Relaxed surfaces of CrB4 (Pnnm)

Miller indices refer to the conventional cell with roughly a = 4.7 Å, b = 5.4 Å, c = 2.8 Å. A slab's termination, or an adsorbate's site, needn't be the most stable one. Unless it was free, the lattice is the bulk crystal's, which may come from another functional.

A (101) slab with B2Cr beyond the crystal's formula (78 B and 20 Cr atoms), relaxed in r2SCAN:
98
Lattice="7.7385 0 0 0.0771 7.7381 0 0 0 25.1207" pbc="T T F"
B 4.361 2.966 7.267
B 6.902 4.337 7.255
B 0.591 6.87 7.269
B 6.89 0.066 7.448
B 0.117 3.022 7.438
B 3.062 3.924 7.515
B 3.907 6.922 7.698
Cr 1.056 1.041 7.756
Cr 4.961 1.097 7.794
Cr 1.075 4.915 7.764
Cr 4.965 4.912 7.774
B 5.932 3.043 7.987
B 6.964 5.901 7.963
B 2.116 6.88 8.046
B 5.568 6.908 8.001
B 6.944 1.656 8.136
B 3.091 2.104 8.07
B 1.692 3.029 8.12
B 3.079 5.522 8.153
B 1.517 0.095 9.539
B 3.967 1.492 9.555
B 5.415 3.971 9.566
B 0.147 5.368 9.562
B 4.969 0.095 9.718
B 0.126 1.128 9.719
B 1.153 3.972 9.738
B 4.025 4.985 9.749
Cr 5.963 2.078 10.137
Cr 2.103 2.077 10.156
Cr 2.134 5.945 10.16
Cr 6.007 5.947 10.151
B 3.041 0.195 10.531
B 4.097 3.039 10.525
B 6.948 4.062 10.519
B 0.26 6.904 10.512
B 6.553 0.2 10.644
B 0.23 2.676 10.659
B 2.719 4.069 10.667
B 4.139 6.552 10.668
B 2.52 1.119 12.009
B 5.013 2.503 12.007
B 6.427 4.988 12.002
B 1.18 6.379 12.004
B 6.041 1.125 12.147
B 1.148 2.158 12.157
B 2.205 4.995 12.161
B 5.058 6.03 12.157
Cr 3.141 3.106 12.562
Cr 7.011 3.109 12.559
Cr 3.178 6.979 12.561
Cr 7.048 6.982 12.558
B 1.225 0.192 12.963
B 4.071 1.225 12.974
B 5.131 4.058 12.963
B 0.246 5.093 12.96
B 7.592 1.231 13.111
B 1.27 3.709 13.117
B 3.762 5.1 13.119
B 5.176 7.585 13.113
B 3.559 2.15 14.477
B 6.05 3.536 14.453
B 7.47 6.019 14.453
B 2.22 7.412 14.461
B 7.071 2.155 14.589
B 2.191 3.184 14.608
B 3.241 6.026 14.601
B 6.092 7.049 14.595
Cr 0.271 0.273 14.965
Cr 4.148 0.272 14.984
Cr 0.316 4.143 14.961
Cr 4.182 4.141 14.969
B 2.248 1.222 15.402
B 5.143 2.255 15.403
B 6.164 5.103 15.372
B 1.298 6.116 15.383
B 6.145 0.857 15.566
B 0.856 2.255 15.581
B 2.304 4.72 15.559
B 4.774 6.117 15.555
B 3.167 0.693 16.985
B 7.11 4.566 16.968
B 0.758 7.059 17.001
B 7.021 0.246 17.051
B 0.334 3.208 17.075
B 4.621 3.18 17.12
B 4.257 7.045 17.133
B 3.225 4.187 17.158
Cr 5.151 1.253 17.326
Cr 5.224 5.176 17.347
Cr 1.318 1.309 17.364
B 6.282 3.166 17.423
Cr 1.375 5.173 17.357
B 7.127 6.164 17.606
B 3.222 2.284 17.672
B 2.333 7.066 17.683
B 1.859 3.218 17.852
B 3.287 5.751 17.866
B 5.828 7.122 17.854

A (101) slab with B2 beyond the crystal's formula (82 B and 20 Cr atoms), relaxed in r2SCAN:
102
Lattice="5.4446 0 0 0 10.9983 0 0 0 29.9914" pbc="T T F"
B 1.618 7.896 8.893
B 1.791 9.394 9.515
B 0.933 6.62 9.583
B 0.959 1.163 9.671
B 1.765 3.912 9.664
B 4.805 0.908 9.875
B 3.372 3.657 9.862
B 3.387 9.106 9.909
B 4.764 6.377 9.962
Cr 2.734 0.187 10.184
Cr 0.015 2.921 10.208
Cr 2.722 5.715 10.164
Cr 0.024 8.417 10.179
B 2.026 2.294 10.415
B 0.697 5.044 10.368
B 0.744 10.527 10.428
B 4.508 10.295 10.531
B 3.701 2.048 10.569
B 4.457 4.773 10.585
B 3.721 7.555 10.687
B 2.042 7.805 10.656
B 0.986 2.594 11.994
B 1.737 5.343 11.992
B 0.971 8.095 12.036
B 1.743 10.836 11.982
B 3.447 10.579 12.146
B 4.729 2.336 12.163
B 3.432 5.076 12.182
B 4.734 7.827 12.199
Cr 2.722 1.667 12.568
Cr 0.001 4.435 12.559
Cr 2.721 7.166 12.587
Cr 0.005 9.918 12.574
B 0.724 1.012 12.949
B 2.008 3.763 12.947
B 0.714 6.504 12.968
B 1.997 9.271 12.979
B 4.468 0.767 13.086
B 3.705 3.506 13.1
B 4.46 6.251 13.116
B 3.7 9.027 13.108
B 1.743 1.305 14.433
B 0.982 4.051 14.438
B 0.975 9.552 14.447
B 1.743 6.794 14.452
B 3.445 1.057 14.583
B 4.726 3.802 14.596
B 3.443 6.55 14.604
B 4.72 9.309 14.592
Cr 0.001 0.394 14.996
Cr 2.722 3.143 14.996
Cr 5.444 5.892 14.996
Cr 2.722 8.642 14.996
B 0.719 2.484 15.395
B 1.999 5.23 15.408
B 0.724 7.975 15.399
B 2.001 10.735 15.387
B 4.47 7.732 15.544
B 3.702 10.491 15.539
B 4.462 2.235 15.554
B 3.702 4.982 15.559
B 0.984 0.036 16.875
B 1.74 2.78 16.891
B 0.976 5.519 16.905
B 1.745 8.257 16.884
B 3.437 2.523 17.044
B 4.721 5.274 17.042
B 3.447 8.014 17.012
B 4.73 10.781 17.023
Cr 5.443 1.852 17.433
Cr 2.723 4.619 17.424
Cr 5.44 7.367 17.418
Cr 2.724 10.119 17.405
B 2.013 1.21 17.809
B 0.715 3.95 17.829
B 1.997 6.706 17.845
B 0.71 9.458 17.792
B 3.707 0.943 18
B 4.458 3.693 17.997
B 3.702 6.449 18.01
B 4.474 9.189 17.955
B 3.403 9.48 19.336
B 1.723 9.73 19.304
B 0.988 1.513 19.406
B 1.743 4.238 19.422
B 0.937 6.99 19.461
B 4.748 1.243 19.624
B 3.419 3.993 19.576
B 4.701 6.757 19.563
Cr 2.722 0.571 19.827
Cr 5.43 3.366 19.784
Cr 2.711 6.099 19.808
Cr 5.421 8.868 19.812
B 0.681 10.908 20.03
B 2.073 2.629 20.129
B 0.64 5.378 20.117
B 2.058 8.179 20.082
B 3.679 2.374 20.327
B 4.486 5.123 20.32
B 4.512 10.665 20.409
B 3.653 7.891 20.477
B 3.827 9.388 21.098

A (101) slab (24 B and 6 Cr atoms), relaxed in RPBE:
30
Lattice="5.4944 0 0 0 5.5473 0 0 0 20.2852" pbc="T T F"
B 1.795 2.457 7.253
B 0.952 5.231 7.253
B 3.413 2.211 7.45
B 4.829 4.985 7.45
Cr 0.006 1.486 7.765
Cr 2.742 4.26 7.765
B 2.021 0.829 7.999
B 0.726 3.602 7.999
B 3.721 0.583 8.156
B 4.52 3.357 8.156
B 0.985 1.114 9.6
B 1.763 3.888 9.6
B 4.76 0.868 9.751
B 3.482 3.642 9.751
Cr 2.747 0.192 10.143
Cr 0 2.965 10.143
B 2.012 2.289 10.535
B 0.735 5.062 10.535
B 3.732 2.043 10.685
B 4.51 4.816 10.685
B 0.974 2.574 12.129
B 1.773 5.348 12.129
B 4.768 2.329 12.286
B 3.474 5.102 12.286
Cr 2.753 1.671 12.52
Cr 5.489 4.444 12.52
B 0.665 0.946 12.835
B 2.082 3.719 12.835
B 4.542 0.7 13.032
B 3.7 3.474 13.032

A (101) slab with O added as an adsorbate (24 B, 6 Cr and 1 O atoms), relaxed in RPBE with the first 16 atoms held:
31
Lattice="5.4944 0 0 0 5.5473 0 0 0 20.2852" pbc="T T F"
B 1.795 2.457 6.003
B 0.952 5.231 6.003
B 3.413 2.211 6.2
B 4.829 4.985 6.2
Cr 0.006 1.486 6.515
Cr 2.742 4.26 6.515
B 2.021 0.829 6.749
B 0.726 3.602 6.749
B 3.721 0.583 6.906
B 4.52 3.357 6.906
B 0.985 1.114 8.35
B 1.763 3.888 8.35
B 4.76 0.868 8.501
B 3.482 3.642 8.501
Cr 2.747 0.192 8.893
Cr 0 2.965 8.893
B 2.004 2.288 9.3
B 0.736 5.055 9.29
B 3.734 2.048 9.445
B 4.513 4.816 9.444
B 1.763 5.355 10.846
B 0.957 2.565 10.914
B 4.764 2.323 10.997
B 3.469 5.098 11.039
Cr 2.754 1.678 11.258
Cr 5.485 4.431 11.271
B 2.088 3.727 11.574
B 0.724 0.949 11.673
B 3.702 3.465 11.77
B 4.481 0.708 11.904
O 0.009 0.46 12.888

A (101) slab with O added as an adsorbate (24 B, 6 Cr and 1 O atoms), relaxed in RPBE with the first 16 atoms held:
31
Lattice="5.4944 0 0 0 5.5473 0 0 0 20.2852" pbc="T T F"
B 1.795 2.457 6.003
B 0.952 5.231 6.003
B 3.413 2.211 6.2
B 4.829 4.985 6.2
Cr 0.006 1.486 6.515
Cr 2.742 4.26 6.515
B 2.021 0.829 6.749
B 0.726 3.602 6.749
B 3.721 0.583 6.906
B 4.52 3.357 6.906
B 0.985 1.114 8.35
B 1.763 3.888 8.35
B 4.76 0.868 8.501
B 3.482 3.642 8.501
Cr 2.747 0.192 8.893
Cr 0 2.965 8.893
B 2.019 2.3 9.286
B 0.739 5.058 9.289
B 3.732 2.048 9.427
B 4.504 4.806 9.459
B 4.77 2.296 10.902
B 1.001 2.593 10.859
B 1.772 5.302 10.913
B 3.455 5.1 10.965
Cr 2.741 1.647 11.26
Cr 5.468 4.43 11.405
B 0.65 0.967 11.512
B 2.179 3.706 11.557
B 4.53 0.723 11.697
B 3.782 3.306 12.184
O 4.66 3.758 13.097

A (101) slab with CO added as an adsorbate (24 B, 1 C, 6 Cr and 1 O atoms), relaxed in RPBE with the first 16 atoms held:
32
Lattice="5.4944 0 0 0 5.5473 0 0 0 20.2852" pbc="T T F"
B 1.795 2.457 6.003
B 0.952 5.231 6.003
B 3.413 2.211 6.2
B 4.829 4.985 6.2
Cr 0.006 1.486 6.515
Cr 2.742 4.26 6.515
B 2.021 0.829 6.749
B 0.726 3.602 6.749
B 3.721 0.583 6.906
B 4.52 3.357 6.906
B 0.985 1.114 8.35
B 1.763 3.888 8.35
B 4.76 0.868 8.501
B 3.482 3.642 8.501
Cr 2.747 0.192 8.893
Cr 0 2.965 8.893
B 2.022 2.297 9.264
B 0.737 5.062 9.284
B 3.73 2.045 9.415
B 4.506 4.822 9.422
B 0.987 2.593 10.839
B 1.778 5.347 10.862
B 4.76 2.333 10.994
B 3.458 5.104 11.023
Cr 2.745 1.683 11.235
Cr 5.492 4.443 11.422
B 0.675 0.981 11.535
B 2.082 3.725 11.616
B 4.522 0.735 11.732
B 3.686 3.46 11.805
C 0.097 4.134 13.294
O 0.145 3.949 14.437

A (101) slab with CO added as an adsorbate (24 B, 1 C, 6 Cr and 1 O atoms), relaxed in RPBE with the first 16 atoms held:
32
Lattice="5.4944 0 0 0 5.5473 0 0 0 20.2852" pbc="T T F"
B 1.795 2.457 6.003
B 0.952 5.231 6.003
B 3.413 2.211 6.2
B 4.829 4.985 6.2
Cr 0.006 1.486 6.515
Cr 2.742 4.26 6.515
B 2.021 0.829 6.749
B 0.726 3.602 6.749
B 3.721 0.583 6.906
B 4.52 3.357 6.906
B 0.985 1.114 8.35
B 1.763 3.888 8.35
B 4.76 0.868 8.501
B 3.482 3.642 8.501
Cr 2.747 0.192 8.893
Cr 0 2.965 8.893
B 2.012 2.291 9.274
B 0.73 5.071 9.288
B 3.729 2.039 9.441
B 4.511 4.82 9.434
B 0.97 2.572 10.869
B 1.772 5.361 10.872
B 4.777 2.315 11.006
B 3.495 5.122 10.954
Cr 2.737 1.696 11.313
Cr 0.006 4.426 11.263
B 2.081 3.743 11.534
B 0.663 0.966 11.564
B 3.702 3.496 11.705
B 4.522 0.689 11.95
C 3.812 1.043 13.27
O 3.543 1.175 14.401
